Relaxed point defects in Sc2BiSe (R-3m)

Each is one defect in a periodic cell, named by the atoms that it adds and removes. Nearby atoms may have rearranged, and its site needn't be the most stable one. Unless it was free, the lattice is the bulk crystal's, which may come from another functional.

One Sc vacancy (Bi12Sc23Se12), relaxed in r2SCAN:
47
Lattice="-8.0558 2.3255 -6.7049 -2.0139 -8.1393 -6.7049 10.0697 -22.0923 13.4097" pbc="T T T"
Se -8.002 -7.006 -10.078
Sc -6.023 -12.814 -8.501
Sc -6.072 -5.793 -8.525
Sc -8.053 -2.362 -8.525
Bi -4.007 -11.608 -6.704
Bi -6.015 -8.131 -6.704
Bi -2.019 -8.142 -6.696
Bi -4.035 -4.668 -6.703
Bi -6.06 -1.16 -6.703
Sc -4.034 -13.971 -4.918
Sc -6.077 -3.509 -4.899
Sc -2.014 -10.445 -4.833
Sc -4.011 -6.987 -4.833
Se -2.012 -19.762 -3.355
Se -2.015 -12.788 -3.355
Se -4.085 -9.335 -3.375
Se -2.013 -5.752 -3.373
Se -4.042 -2.334 -3.358
Sc -2.006 -15.111 -1.851
Sc -2.008 -1.159 -1.856
Sc 0.025 -18.583 -1.808
Sc -0.011 -11.599 -1.796
Bi 2.102 -17.491 -0.061
Bi -2.013 -10.364 -0.061
Bi -0.079 -7.022 -0.053
Bi -0.002 -20.931 -0.025
Bi -0.01 -13.959 -0.014
Sc 2.027 -19.759 1.785
Sc 0.032 -16.305 1.796
Sc 1.993 -12.802 1.802
Sc -0.018 -9.299 1.787
Sc 1.999 -26.752 1.856
Se 4.038 -25.575 3.329
Se 2.019 -22.094 3.346
Se 4.022 -18.608 3.35
Se 2.019 -15.116 3.35
Se 2.016 -8.141 3.35
Sc 6.027 -24.426 4.876
Sc 4.028 -20.925 4.878
Sc 2.018 -17.444 4.878
Sc 4.059 -13.942 4.897
Bi 6.033 -19.755 6.702
Bi 4.034 -16.292 6.702
Sc 8.057 -25.56 8.507
Sc 6.06 -22.101 8.507
Sc 6.035 -15.075 8.501
Se 8.057 -20.924 10.051

One Se vacancy (Bi12Sc24Se11), relaxed in r2SCAN:
47
Lattice="-8.0558 2.3255 -6.7049 -2.0139 -8.1393 -6.7049 10.0697 -22.0923 13.4097" pbc="T T T"
Se -8.057 -6.974 -10.057
Sc -6.068 -5.805 -8.546
Sc -8.061 -2.352 -8.546
Bi -4.022 -11.623 -6.699
Bi -6.035 -8.136 -6.699
Bi -4.035 -4.654 -6.71
Bi -6.048 -1.167 -6.71
Sc -4.028 -13.896 -4.864
Sc -2.009 -10.438 -4.863
Sc -4.002 -6.985 -4.863
Sc -6.037 -3.486 -4.863
Se -2.01 -19.774 -3.352
Se -2.006 -12.778 -3.353
Se -2.012 -5.817 -3.352
Se -4.028 -2.326 -3.352
Se -4.027 -9.302 -3.344
Sc 0.016 -18.59 -1.826
Sc -1.96 -15.084 -1.833
Sc -0.013 -11.611 -1.826
Sc -2.009 -8.136 -1.832
Sc -4.02 -4.67 -1.826
Sc -2.019 -1.165 -1.842
Bi -0.004 -20.932 0.001
Bi 2.037 -17.452 0.034
Bi 0.004 -13.951 -0.001
Bi -2.012 -10.44 0.034
Bi -0.016 -6.986 0.036
Sc 2.009 -26.746 1.832
Sc 4.007 -23.262 1.826
Sc 1.96 -19.798 1.833
Sc -0.016 -16.293 1.826
Sc 2.009 -12.793 1.841
Sc 0.05 -9.33 1.841
Se 4.027 -25.581 3.344
Se 2.006 -22.105 3.353
Se 2.01 -15.109 3.352
Se 2.029 -8.139 3.352
Sc 6.047 -24.415 4.864
Sc 4.028 -20.987 4.864
Sc 1.964 -17.413 4.864
Sc 4.049 -13.946 4.878
Bi 2.03 -19.757 6.669
Bi 6.019 -19.756 6.671
Bi 4.026 -16.304 6.671
Sc 8.068 -25.597 8.531
Sc 6.034 -22.073 8.531
Se 8.041 -20.93 10.058
